Relaxed structures: Pnma NaMgF3(010) on Cm AlGa3N4(010) [wurtzite (11-20)]

2 cells of NaMgF3(010) on 1 of AlGa3N4(010), with [100] along [001]; the film is strained by +0.6% and −2.5% in the plane and +0.7% along its normal. The learned potential PET-MAD placed the film on the substrate, for up to three pairs of terminations. DFT then relaxed up to 6 Å on each side of the interface, with the rest of the substrate held and the rest of the film rigid, and the same atoms of each slab alone.

The interface (12 Al, 60 F, 36 Ga, 20 Mg, 48 N and 20 Na atoms), relaxed in r2SCAN+rVV10:
196
Lattice="5.4754 0 0 0.0009 10.2742 0 0 0 50.4" pbc="T T F"
N 0.877 0.645 6.908
N 0.904 5.853 6.95
N 2.756 3.216 7.016
N 2.712 8.364 6.963
Ga 1.083 2.449 7.172
Ga 2.538 5.029 7.157
Al 1.093 7.612 7.191
Ga 2.558 10.172 7.16
Ga 5.45 0.002 8.476
N 3.646 0.691 8.516
Al 3.665 2.589 8.508
N 5.436 3.203 8.526
Ga 5.462 5.155 8.477
N 3.65 5.781 8.518
Ga 3.67 7.72 8.487
N 0.036 8.324 8.541
Ga 2.737 0.014 10.133
N 0.9 0.633 10.097
Ga 0.919 2.582 10.134
N 2.783 3.173 10.115
Ga 2.731 5.136 10.127
N 0.909 5.814 10.102
Al 0.922 7.716 10.133
N 2.714 8.336 10.109
N 3.658 0.689 11.69
Al 3.653 2.587 11.69
N 5.441 3.205 11.69
Ga 0.01 5.158 11.69
N 3.652 5.774 11.69
Ga 3.652 7.718 11.69
N 0.042 8.312 11.69
Ga 0.001 10.273 11.69
Ga 2.747 0.021 13.271
N 0.914 0.637 13.271
Ga 0.914 2.581 13.271
N 2.779 3.175 13.271
Ga 2.738 5.136 13.271
N 0.921 5.827 13.271
Al 0.916 7.724 13.271
N 2.704 8.342 13.271
N 3.658 0.689 14.852
Al 3.653 2.587 14.852
N 5.441 3.205 14.852
Ga 0.01 5.158 14.852
N 3.652 5.774 14.852
Ga 3.652 7.718 14.852
N 0.042 8.312 14.852
Ga 0.001 10.273 14.852
Ga 2.747 0.021 16.432
N 0.914 0.637 16.432
Ga 0.914 2.581 16.432
N 2.779 3.175 16.432
Ga 2.738 5.136 16.432
N 0.921 5.827 16.432
Al 0.916 7.724 16.432
N 2.704 8.342 16.432
N 3.658 0.689 18.013
Al 3.653 2.587 18.013
N 5.441 3.205 18.013
Ga 0.01 5.158 18.013
N 3.652 5.774 18.013
Ga 3.652 7.718 18.013
N 0.042 8.312 18.013
Ga 0.001 10.273 18.013
Ga 2.749 0.022 19.598
N 0.916 0.638 19.594
Ga 0.916 2.582 19.588
N 2.775 3.177 19.585
Ga 2.741 5.134 19.598
N 0.924 5.824 19.594
Al 0.919 7.724 19.585
N 2.706 8.345 19.588
N 3.652 0.683 21.178
Al 3.652 2.586 21.165
N 5.442 3.204 21.154
Ga 0 5.15 21.155
N 3.645 5.777 21.181
Ga 3.653 7.721 21.163
N 0.039 8.311 21.15
Ga 5.47 10.27 21.161
N 2.764 3.192 22.727
Al 0.915 7.719 22.74
N 2.69 8.361 22.741
Ga 2.736 0.04 22.796
N 0.915 0.638 22.766
Ga 0.913 2.575 22.751
Ga 2.724 5.141 22.787
N 0.92 5.82 22.765
Ga 5.352 5.042 24.164
Ga 3.712 7.701 24.222
N 0.018 8.307 24.24
Ga 5.332 10.186 24.176
N 3.649 0.756 24.319
Al 3.685 2.596 24.265
N 5.442 3.17 24.276
N 3.638 5.829 24.331
F 2.765 3.49 25.604
F 2.689 8.75 25.758
F 5.441 4.804 26.234
F 5.415 9.937 26.224
Mg 3.449 0.323 26.347
Mg 0.713 2.921 26.274
Mg 0.753 8.08 26.267
Mg 3.494 5.487 26.361
F 1.852 1.365 26.728
F 1.879 6.494 26.72
F 4.574 1.967 26.836
F 4.603 7.112 26.826
F 1.014 3.414 28.213
F 3.62 4.925 28.227
F 1.007 8.55 28.222
F 3.618 10.091 28.241
Na 0.43 0.465 28.272
Na 3.158 2.748 28.314
Na 0.45 5.612 28.272
Na 3.168 7.918 28.284
F 1.875 1.331 29.777
F 4.621 1.888 29.773
F 1.882 6.47 29.773
F 4.622 7.022 29.757
Mg 0.779 2.906 30.143
Mg 0.78 8.042 30.143
Mg 3.507 0.321 30.16
Mg 3.51 5.459 30.154
F 5.158 4.471 30.519
F 5.155 9.604 30.524
F 2.42 3.892 30.555
F 2.418 9.029 30.561
Na 1.101 0.235 32.064
F 3.346 0.827 32.064
F 0.6 2.402 32.064
Na 3.844 2.994 32.063
Na 1.101 5.372 32.064
F 3.346 5.965 32.064
F 0.601 7.539 32.064
Na 3.845 8.131 32.063
F 2.417 3.895 33.575
F 5.157 4.465 33.58
F 2.418 9.032 33.575
F 5.157 9.602 33.58
Mg 3.515 0.327 33.965
Mg 0.778 2.895 33.965
Mg 3.516 5.464 33.965
Mg 0.779 8.032 33.965
F 1.876 1.326 34.351
F 4.615 1.896 34.356
F 1.876 6.463 34.351
F 4.615 7.033 34.356
Na 0.459 0.418 35.866
Na 3.189 2.797 35.868
F 0.958 3.388 35.867
F 3.685 4.966 35.867
Na 0.46 5.555 35.866
Na 3.19 7.934 35.868
F 0.958 8.525 35.867
F 3.686 10.103 35.867
F 1.876 1.325 37.383
F 4.616 1.897 37.379
F 1.876 6.462 37.383
F 4.616 7.034 37.379
Mg 3.517 0.328 37.768
Mg 0.78 2.896 37.769
Mg 3.518 5.465 37.768
Mg 0.78 8.033 37.769
F 2.418 3.896 38.159
F 5.157 4.466 38.154
F 2.418 9.033 38.159
F 5.158 9.603 38.154
Na 1.114 0.227 39.665
F 3.347 0.817 39.681
F 0.61 2.411 39.682
Na 3.853 3 39.67
Na 1.114 5.364 39.665
F 3.347 5.954 39.681
F 0.611 7.548 39.682
Na 3.853 8.137 39.67
F 2.439 3.877 41.22
F 5.176 4.489 41.218
F 2.439 9.014 41.22
F 5.177 9.626 41.218
Mg 3.513 0.341 41.599
Mg 0.776 2.888 41.6
Mg 3.513 5.478 41.599
Mg 0.776 8.025 41.6
F 1.854 1.3 41.958
F 4.592 1.927 41.959
F 1.855 6.438 41.958
F 4.592 7.064 41.959
Na 0.423 0.299 43.358
Na 3.159 2.931 43.359
Na 0.424 5.436 43.358
Na 3.16 8.068 43.359
F 0.95 3.285 43.514
F 3.689 5.082 43.513
F 0.95 8.422 43.514
F 3.69 10.219 43.513

The strained slab of Pnma NaMgF3(010) alone (60 F, 20 Mg and 20 Na atoms), relaxed in r2SCAN+rVV10:
100
Lattice="5.4754 0 0 0.0009 10.2742 0 0 0 30.72" pbc="T T F"
F 2.347 3.946 6.552
F 5.085 4.417 6.552
F 2.348 9.083 6.551
F 5.086 9.554 6.553
Mg 3.499 0.244 7.029
Mg 0.762 2.981 7.029
Mg 3.5 5.382 7.03
Mg 0.762 8.118 7.03
F 1.955 1.423 7.304
F 4.693 1.803 7.305
F 1.956 6.56 7.306
F 4.694 6.94 7.306
Na 0.484 0.466 8.83
Na 3.222 2.758 8.832
Na 0.484 5.603 8.833
Na 3.222 7.895 8.835
F 0.951 3.415 8.919
F 3.689 4.946 8.92
F 0.953 8.553 8.92
F 3.689 10.084 8.919
F 1.892 1.332 10.402
F 4.63 1.891 10.4
F 1.893 6.47 10.402
F 4.632 7.027 10.4
Mg 3.528 0.324 10.824
Mg 0.79 2.899 10.824
Mg 3.529 5.461 10.824
Mg 0.791 8.036 10.824
F 2.421 3.901 11.231
F 5.159 4.459 11.23
F 2.422 9.038 11.231
F 5.159 9.596 11.23
Na 1.11 0.231 12.734
F 3.355 0.824 12.734
F 0.61 2.399 12.734
Na 3.853 2.991 12.733
Na 1.11 5.369 12.734
F 3.356 5.961 12.734
F 0.61 7.536 12.734
Na 3.854 8.128 12.733
F 2.426 3.892 14.245
F 2.427 9.029 14.245
F 5.166 4.462 14.25
F 5.166 9.599 14.25
Mg 3.525 0.324 14.636
Mg 0.788 2.892 14.635
Mg 3.525 5.461 14.636
Mg 0.788 8.029 14.635
F 1.885 1.323 15.021
F 4.624 1.893 15.026
F 1.886 6.46 15.021
F 4.625 7.03 15.026
Na 0.469 0.415 16.536
Na 3.199 2.794 16.538
F 0.967 3.384 16.537
F 3.695 4.963 16.537
Na 0.469 5.552 16.536
Na 3.199 7.931 16.538
F 0.968 8.521 16.537
F 3.695 10.1 16.537
F 4.625 1.894 18.049
F 4.626 7.031 18.049
F 1.885 1.322 18.052
F 1.885 6.459 18.052
Mg 3.526 0.325 18.438
Mg 0.789 2.893 18.439
Mg 3.527 5.462 18.438
Mg 0.789 8.03 18.439
F 2.427 3.893 18.829
F 5.167 4.463 18.824
F 2.428 9.03 18.829
F 5.167 9.6 18.824
Na 1.123 0.224 20.335
Na 3.862 2.997 20.34
Na 1.123 5.361 20.335
Na 3.862 8.134 20.34
F 3.356 0.814 20.351
F 0.619 2.408 20.352
F 3.357 5.951 20.351
F 0.62 7.545 20.352
F 2.448 3.874 21.89
F 5.185 4.486 21.888
F 2.449 9.011 21.89
F 5.186 9.623 21.888
Mg 3.522 0.338 22.269
Mg 0.785 2.885 22.27
Mg 3.522 5.475 22.269
Mg 0.786 8.022 22.27
F 1.863 1.297 22.628
F 4.601 1.923 22.629
F 1.864 6.434 22.628
F 4.602 7.06 22.629
Na 0.433 0.296 24.028
Na 3.169 2.927 24.029
Na 0.433 5.433 24.028
Na 3.169 8.065 24.029
F 0.959 3.282 24.184
F 3.699 5.078 24.183
F 0.959 8.419 24.184
F 3.699 10.216 24.183

The interface (12 Al, 60 F, 36 Ga, 20 Mg, 48 N and 20 Na atoms), relaxed in r2SCAN+rVV10:
196
Lattice="5.4754 0 0 0.0009 10.2742 0 0 0 50.4" pbc="T T F"
N 0.877 0.645 6.748
N 0.904 5.853 6.79
N 2.712 8.364 6.804
N 2.756 3.216 6.856
Ga 1.083 2.449 7.013
Ga 2.538 5.029 6.997
Al 1.093 7.612 7.031
Ga 2.558 10.172 7
Ga 5.45 0.002 8.317
Al 3.665 2.589 8.349
Ga 5.462 5.155 8.317
Ga 3.67 7.72 8.328
N 3.646 0.691 8.357
N 5.436 3.203 8.367
N 3.65 5.781 8.358
N 0.036 8.324 8.382
N 0.9 0.633 9.937
N 0.909 5.814 9.942
N 2.714 8.336 9.95
Ga 2.737 0.014 9.974
Ga 0.919 2.582 9.974
N 2.783 3.173 9.955
Ga 2.731 5.136 9.968
Al 0.922 7.716 9.974
N 3.658 0.689 11.531
Al 3.653 2.587 11.531
N 5.441 3.205 11.531
Ga 0.01 5.158 11.531
N 3.652 5.774 11.531
Ga 3.652 7.718 11.531
N 0.042 8.312 11.531
Ga 0.001 10.273 11.531
Ga 2.747 0.021 13.111
N 0.914 0.637 13.111
Ga 0.914 2.581 13.111
N 2.779 3.175 13.111
Ga 2.738 5.136 13.111
N 0.921 5.827 13.111
Al 0.916 7.724 13.111
N 2.704 8.342 13.111
N 3.658 0.689 14.692
Al 3.653 2.587 14.692
N 5.441 3.205 14.692
Ga 0.01 5.158 14.692
N 3.652 5.774 14.692
Ga 3.652 7.718 14.692
N 0.042 8.312 14.692
Ga 0.001 10.273 14.692
Ga 2.747 0.021 16.273
N 0.914 0.637 16.273
Ga 0.914 2.581 16.273
N 2.779 3.175 16.273
Ga 2.738 5.136 16.273
N 0.921 5.827 16.273
Al 0.916 7.724 16.273
N 2.704 8.342 16.273
N 3.658 0.689 17.854
Al 3.653 2.587 17.854
N 5.441 3.205 17.854
Ga 0.01 5.158 17.854
N 3.652 5.774 17.854
Ga 3.652 7.718 17.854
N 0.042 8.312 17.854
Ga 0.001 10.273 17.854
Ga 2.748 0.024 19.433
N 0.916 0.64 19.432
Ga 0.913 2.583 19.434
N 2.775 3.176 19.435
Ga 2.74 5.134 19.433
N 0.924 5.823 19.434
Al 0.918 7.723 19.428
N 2.704 8.346 19.431
Ga 0 0 21.003
N 3.658 0.683 21.009
Al 3.653 2.585 21.015
N 5.444 3.207 21.007
Ga 0.006 5.156 21.004
N 3.648 5.774 21.01
Ga 3.653 7.718 20.999
N 0.04 8.313 20.997
Ga 2.747 0.033 22.617
N 0.926 0.651 22.599
Ga 0.91 2.589 22.616
N 2.764 3.176 22.607
Ga 2.735 5.127 22.611
N 0.931 5.831 22.608
Al 0.914 7.731 22.597
N 2.689 8.354 22.599
Ga 5.374 5.069 24.033
Ga 3.76 7.617 24.005
Ga 5.346 10.216 24.02
N 3.66 0.708 24.144
Al 3.734 2.527 24.094
N 5.429 3.22 24.138
N 3.654 5.773 24.145
N 5.474 8.36 24.083
F 3.059 2.899 25.801
F 0.657 0.434 25.943
F 0.647 5.639 25.969
F 3.047 7.915 25.985
Na 0.739 2.662 26.14
Na 2.844 10.273 26.108
Na 2.858 5.362 26.18
Na 0.647 7.852 26.163
F 4.248 4.517 27.697
F 4.25 9.643 27.717
F 1.57 3.849 27.775
F 1.546 8.975 27.823
Mg 0.458 0.265 27.923
Mg 3.26 2.9 27.892
Mg 0.459 5.401 27.945
Mg 3.245 8.025 27.967
F 2.146 1.305 28.113
F 4.921 1.921 28.11
F 2.13 6.431 28.24
F 4.906 7.042 28.193
Na 3.504 0.395 29.823
Na 0.8 2.778 29.835
Na 3.51 5.487 29.849
F 3.111 3.252 29.856
F 0.314 4.992 29.88
Na 0.795 7.944 29.855
F 3.104 8.444 29.891
F 0.325 10.188 29.867
F 2.137 1.299 31.399
F 4.877 1.869 31.404
F 2.138 6.436 31.399
F 4.877 7.006 31.404
Mg 0.498 0.299 31.789
Mg 3.236 2.868 31.789
Mg 0.499 5.436 31.789
Mg 3.236 8.005 31.789
F 1.596 3.867 32.175
F 4.335 4.437 32.18
F 1.597 9.004 32.175
F 4.336 9.574 32.18
Na 2.909 0.201 33.691
F 0.678 0.791 33.691
F 3.405 2.37 33.691
Na 0.18 2.959 33.69
Na 2.91 5.338 33.691
F 0.678 5.928 33.691
F 3.406 7.507 33.691
Na 0.18 8.096 33.69
F 1.596 3.866 35.206
F 4.336 4.438 35.203
F 1.597 9.003 35.206
F 4.337 9.575 35.203
Mg 0.5 0.3 35.593
Mg 3.237 2.869 35.592
Mg 0.5 5.437 35.593
Mg 3.238 8.006 35.592
F 2.138 1.3 35.983
F 4.877 1.87 35.978
F 2.138 6.437 35.983
F 4.878 7.007 35.978
Na 3.564 0.398 37.493
Na 0.821 2.776 37.494
F 3.066 3.368 37.494
F 0.321 4.943 37.494
Na 3.565 5.535 37.493
Na 0.821 7.913 37.494
F 3.067 8.505 37.494
F 0.321 10.08 37.494
F 2.133 1.305 39.003
F 4.869 1.869 39.004
F 2.133 6.442 39.003
F 4.87 7.006 39.004
Mg 0.499 0.304 39.4
Mg 3.236 2.87 39.4
Mg 0.499 5.441 39.4
Mg 3.237 8.007 39.4
F 1.602 3.876 39.82
F 4.34 4.434 39.823
F 1.603 9.013 39.82
F 4.34 9.571 39.823
F 0.657 0.816 41.306
F 3.395 2.358 41.306
F 0.658 5.953 41.306
F 3.395 7.495 41.306
Na 2.927 0.17 41.38
Na 0.19 3.005 41.379
Na 2.927 5.308 41.38
Na 0.191 8.142 41.379
F 1.662 3.967 42.933
F 4.4 4.346 42.935
F 1.663 9.104 42.933
F 4.401 9.483 42.935
Mg 0.47 0.388 43.192
Mg 3.208 2.788 43.191
Mg 0.47 5.525 43.192
Mg 3.209 7.925 43.191
F 2.047 1.36 43.686
F 4.785 1.816 43.684
F 2.048 6.497 43.686
F 4.785 6.953 43.684

The strained slab of Pnma NaMgF3(010) alone (60 F, 20 Mg and 20 Na atoms), relaxed in r2SCAN+rVV10:
100
Lattice="5.4754 0 0 0.0009 10.2742 0 0 0 30.72" pbc="T T F"
F 0.669 0.71 6.539
F 3.403 2.502 6.54
F 0.667 5.827 6.54
F 3.407 7.617 6.539
Na 2.875 0.356 6.683
Na 0.137 2.851 6.684
Na 2.875 5.474 6.68
Na 0.138 7.973 6.684
F 1.552 3.842 8.108
F 4.29 4.486 8.107
F 1.557 8.983 8.094
F 4.294 9.619 8.092
Mg 0.484 0.302 8.445
Mg 3.222 8.025 8.445
Mg 3.221 2.89 8.451
Mg 0.484 5.439 8.451
F 2.148 1.289 8.834
F 4.883 1.9 8.834
F 2.146 6.428 8.835
F 4.886 7.04 8.835
Na 3.557 0.407 10.379
Na 0.819 2.782 10.377
F 3.057 3.363 10.374
F 0.317 4.964 10.373
Na 3.557 5.545 10.377
Na 0.822 7.919 10.38
F 3.058 8.501 10.37
F 0.318 10.101 10.37
F 2.13 1.31 11.896
F 4.869 1.88 11.901
F 2.13 6.447 11.896
F 4.869 7.017 11.901
Mg 0.491 0.31 12.286
Mg 3.228 2.879 12.286
Mg 0.491 5.447 12.286
Mg 3.229 8.016 12.286
F 1.589 3.878 12.672
F 4.327 4.448 12.676
F 1.589 9.015 12.672
F 4.328 9.585 12.676
Na 2.902 0.212 14.188
F 0.67 0.802 14.187
F 3.398 2.381 14.188
Na 0.172 2.97 14.187
Na 2.902 5.349 14.188
F 0.671 5.939 14.187
F 3.398 7.518 14.188
Na 0.172 8.107 14.187
F 1.588 3.877 15.703
F 4.329 4.449 15.699
F 1.589 9.014 15.703
F 4.329 9.586 15.699
Mg 0.492 0.31 16.09
Mg 3.23 2.88 16.089
Mg 0.492 5.448 16.09
Mg 3.23 8.017 16.089
F 2.13 1.31 16.48
F 4.87 1.881 16.475
F 2.131 6.448 16.48
F 4.87 7.018 16.475
Na 3.556 0.409 17.99
Na 0.813 2.786 17.991
F 3.059 3.379 17.991
F 0.313 4.954 17.991
Na 3.557 5.546 17.99
Na 0.814 7.923 17.991
F 3.059 8.516 17.991
F 0.314 10.091 17.991
F 2.125 1.316 19.5
F 4.861 1.879 19.5
F 2.126 6.453 19.5
F 4.862 7.017 19.5
Mg 0.491 0.315 19.897
Mg 3.229 2.881 19.896
Mg 0.492 5.452 19.897
Mg 3.229 8.018 19.896
F 1.595 3.887 20.317
F 4.332 4.445 20.32
F 1.595 9.024 20.317
F 4.332 9.582 20.32
F 0.65 0.826 21.803
F 3.387 2.369 21.803
F 0.65 5.964 21.803
F 3.388 7.506 21.803
Na 2.919 0.181 21.877
Na 0.182 3.016 21.876
Na 2.92 5.318 21.877
Na 0.183 8.153 21.876
F 1.654 3.978 23.43
F 4.392 4.357 23.432
F 1.655 9.115 23.43
F 4.393 9.494 23.432
Mg 0.462 0.399 23.689
Mg 3.2 2.799 23.688
Mg 0.463 5.536 23.689
Mg 3.201 7.936 23.688
F 2.04 1.371 24.183
F 4.777 1.827 24.181
F 2.04 6.508 24.183
F 4.778 6.964 24.181
